Relaxed structures: P-3m1 Ba5Nb4O15(0001) on Fm-3m Ba2MgWO6(111)

2 cells of Ba5Nb4O15(0001) on 2 of Ba2MgWO6(111), with [11-20] along [1-10]; the film is strained by −1.4% and −1.4% in the plane and +1.2% along its normal. The learned potential PET-MAD placed the film on the substrate, for up to three pairs of terminations. DFT then relaxed up to 6 Å on each side of the interface, with the rest of the substrate held and the rest of the film rigid, and the same atoms of each slab alone.

The interface (36 Ba, 8 Mg, 16 Nb, 108 O and 8 W atoms), relaxed in r2SCAN+rVV10:
176
Lattice="-2.8552 4.9454 0 -8.5656 -4.9454 0 0 0 56" pbc="T T F"
Mg -2.86 -1.651 7.46
O -2.859 0.101 8.023
O -4.197 2.421 8.028
Ba -11.287 0.075 8.107
O -7.217 2.425 8.08
O -7.057 -2.514 8.239
Ba -5.851 -0.082 8.227
O -8.562 0.088 8.24
O -1.51 2.428 8.18
W -5.747 -3.318 9.242
W -2.816 1.67 9.192
O -4.236 0.848 10.305
O -1.504 0.822 10.322
O -2.892 3.225 10.327
O -5.668 -1.701 10.387
Ba -8.557 -1.644 10.385
O -9.939 0.855 10.404
O -7.161 0.884 10.386
Ba -5.729 3.285 10.543
Mg -8.564 -4.945 11.594
Mg -5.711 0 11.581
Ba -5.71 -3.297 12.767
O -8.566 -3.224 12.818
O -9.93 -0.86 12.818
O -7.201 -0.86 12.818
O -4.22 -0.86 12.818
O -1.49 -0.861 12.818
Ba -2.855 1.649 12.767
O -5.71 1.721 12.818
W -8.566 -1.648 13.933
W -2.855 -1.648 13.933
O -9.93 -2.436 15.047
O -7.201 -2.436 15.047
O -4.22 -2.436 15.047
O -8.566 -0.072 15.047
O -2.855 -0.072 15.047
O -4.346 2.509 15.047
Ba -5.71 0 15.098
Ba 0 0 15.098
Mg -5.71 -3.297 16.264
Mg -2.855 1.649 16.264
Ba -8.566 -1.648 17.43
Ba -2.855 -1.648 17.43
O -7.201 -4.157 17.481
O -5.71 -1.576 17.481
O -7.075 0.788 17.481
O -4.346 0.788 17.481
O -1.365 0.788 17.481
O -2.855 3.369 17.481
W -5.71 0 18.595
W 0 0 18.595
O -8.566 -3.369 19.71
O -10.056 -0.788 19.71
O -7.075 -0.788 19.71
O -4.346 -0.788 19.71
O -1.365 -0.788 19.71
O -5.71 1.576 19.71
Ba -5.71 -3.297 19.761
Ba -2.855 1.649 19.761
Mg -8.566 -1.648 20.91
Mg -2.853 -1.647 20.917
Ba -5.699 0.006 22.098
O -2.883 0.048 22.127
O -4.255 2.425 22.127
O -1.489 2.437 22.127
O -7.058 -2.485 22.171
O -4.316 -2.492 22.175
Ba -0.001 -0.001 22.184
O -8.537 0.076 22.171
W -2.859 1.646 23.232
W -5.697 -3.29 23.264
O -1.56 0.873 24.337
O -2.878 3.157 24.338
O -6.999 -4.039 24.37
Ba -8.631 -1.688 24.395
O -5.691 -1.713 24.443
Ba -2.773 -1.601 24.379
O -7.185 0.873 24.443
O -4.24 0.85 24.419
Mg -5.702 0.005 25.58
Ba -5.824 -3.362 26.612
Ba -2.747 1.713 26.589
O -7.13 -0.82 27.006
O -4.288 -0.84 27.007
O -5.726 1.652 27.007
O -8.556 -3.231 27.142
O -9.931 -0.848 27.143
O -4.36 4.076 27.126
Nb -2.901 -1.675 27.942
Nb -8.519 -1.621 27.993
Ba -5.692 0.01 29.229
Ba -0.02 -0.011 29.163
O -2.879 0.007 29.425
O -4.287 2.446 29.424
O -7.151 2.464 29.432
O -1.435 2.468 29.449
O -7.11 -2.461 29.45
O -8.539 0.016 29.451
Nb -5.712 -3.298 30.484
Nb -2.853 1.65 30.457
O -7.14 -4.122 31.714
Ba -8.566 -1.649 31.715
O -5.711 -1.648 31.713
O -7.14 0.825 31.718
O -4.284 0.823 31.714
O -1.43 0.825 31.718
Ba -5.711 3.296 31.715
O -2.856 3.297 31.713
Nb -5.711 0 32.964
Nb -0.001 0 32.964
O -8.565 -3.312 33.998
O -10.007 -0.817 34
O -7.125 -0.819 33.997
O -4.297 -0.817 34
O -5.71 1.633 33.998
O -4.269 4.126 33.997
Ba -5.711 -3.297 34.199
Ba -2.856 1.649 34.199
Nb -8.567 -1.648 35.48
Nb -2.856 -1.648 35.48
O -9.977 -2.473 36.326
O -7.155 -2.463 36.329
O -8.558 -0.013 36.325
O -2.848 -0.013 36.325
O -7.121 2.472 36.326
O -4.3 2.483 36.329
Ba -5.711 0 36.824
Ba 0 0 36.824
Ba -8.565 1.646 38.505
Ba -2.854 1.646 38.505
O -8.574 -3.285 39.004
O -9.975 -0.834 39
O -7.152 -0.827 39.004
O -4.265 -0.834 39
O -1.442 -0.827 39.004
O -5.719 1.66 39.004
Nb -8.564 -1.651 39.848
Nb -5.709 3.294 39.848
Ba -5.71 -0.002 41.13
Ba -2.855 4.943 41.13
O -7.126 -2.482 41.331
O -8.566 0.014 41.332
O -2.856 0.014 41.332
O -7.152 2.463 41.329
O -4.271 2.464 41.331
O -1.442 2.463 41.329
Nb -8.566 1.647 42.365
Nb -2.855 1.647 42.365
O -7.14 -4.122 43.613
Ba -8.566 -1.649 43.614
O -5.711 -1.648 43.613
O -7.14 0.825 43.617
O -4.284 0.823 43.613
O -1.43 0.825 43.617
Ba -5.711 3.296 43.614
O -2.856 3.297 43.613
Nb -5.71 0.001 44.859
Nb 0 0.001 44.859
O -8.568 -3.327 45.907
O -10.018 -0.809 45.908
O -7.112 -0.811 45.907
O -4.307 -0.809 45.908
O -5.713 1.619 45.907
O -4.257 4.134 45.907
Ba -5.711 -3.296 46.155
Ba -2.856 1.649 46.155
Nb -8.566 -1.646 47.411
Nb -2.856 -1.646 47.411
O -9.976 -2.456 48.244
O -7.162 -2.473 48.24
O -4.266 -2.456 48.244
O -8.555 -0.022 48.249
O -2.845 -0.022 48.249
O -4.306 2.473 48.24
Ba -8.569 -4.936 48.557
Ba -5.713 0.009 48.557

The strained slab of P-3m1 Ba5Nb4O15(0001) alone (20 Ba, 16 Nb and 60 O atoms), relaxed in r2SCAN+rVV10:
96
Lattice="-2.8552 4.9454 0 -8.5656 -4.9454 0 0 0 35.84" pbc="T T F"
Ba -8.565 1.645 7.082
Ba -2.85 1.651 7.083
O -8.728 -3.271 7.369
O -7.076 -0.984 7.367
O -9.884 -0.698 7.368
O -4.172 -0.687 7.369
O -5.883 1.678 7.366
O -4.221 3.961 7.367
Nb -8.562 -1.65 8.203
Nb -2.854 -1.648 8.202
Ba -5.709 0 9.458
Ba -2.853 4.943 9.459
O -7.134 -2.524 9.7
O -4.327 -2.449 9.7
O -8.52 0.028 9.698
O -2.808 0.025 9.701
O -4.278 2.419 9.697
O -1.471 2.494 9.699
Nb -8.564 1.648 10.754
Nb -2.853 1.647 10.754
Ba -8.564 -1.65 11.992
O -5.709 -1.649 11.99
O -9.993 0.823 11.99
O -7.138 0.824 11.994
O -4.283 0.823 11.99
O -1.428 0.824 11.994
Ba -5.709 3.296 11.992
O -2.854 3.297 11.99
Nb -5.709 -0.001 13.241
Nb -2.854 4.945 13.241
O -8.563 -3.312 14.274
O -10.006 -0.817 14.277
O -7.123 -0.82 14.273
O -4.295 -0.817 14.277
O -5.708 1.633 14.274
O -4.268 4.126 14.273
Ba -8.565 1.648 14.476
Ba -2.854 1.648 14.476
Nb -8.565 -1.648 15.757
Nb -2.854 -1.648 15.757
O -9.975 -2.474 16.602
O -7.154 -2.463 16.605
O -8.556 -0.013 16.602
O -2.846 -0.013 16.602
O -7.12 2.472 16.602
O -4.298 2.482 16.605
Ba -11.419 0 17.101
Ba -5.709 0 17.101
Ba -8.563 1.646 18.781
Ba -2.852 1.646 18.781
O -8.572 -3.286 19.28
O -9.973 -0.835 19.276
O -7.15 -0.827 19.28
O -4.263 -0.835 19.276
O -1.44 -0.827 19.28
O -5.717 1.66 19.28
Nb -8.562 -1.652 20.124
Nb -5.707 3.294 20.124
Ba -5.709 -0.002 21.406
Ba -2.853 4.943 21.406
O -7.125 -2.482 21.608
O -8.565 0.013 21.608
O -2.854 0.013 21.608
O -7.151 2.463 21.606
O -4.269 2.463 21.608
O -1.44 2.463 21.606
Nb -8.564 1.646 22.641
Nb -2.853 1.646 22.641
Ba -8.564 -1.65 23.891
O -5.709 -1.649 23.889
O -9.993 0.823 23.889
O -7.138 0.824 23.893
O -4.283 0.823 23.889
O -1.428 0.824 23.893
Ba -5.709 3.296 23.891
O -2.854 3.297 23.889
Nb -11.419 0 25.136
Nb -5.708 0 25.136
O -8.566 -3.327 26.183
O -10.016 -0.81 26.184
O -7.11 -0.811 26.183
O -4.306 -0.81 26.184
O -5.711 1.618 26.183
O -4.255 4.134 26.183
Ba -5.709 -3.297 26.431
Ba -2.854 1.649 26.431
Nb -8.564 -1.647 27.688
Nb -2.854 -1.647 27.688
O -9.975 -2.456 28.521
O -7.16 -2.473 28.516
O -4.264 -2.456 28.521
O -8.553 -0.022 28.525
O -2.843 -0.022 28.525
O -4.304 2.472 28.516
Ba -8.567 -4.936 28.834
Ba -5.712 0.009 28.834
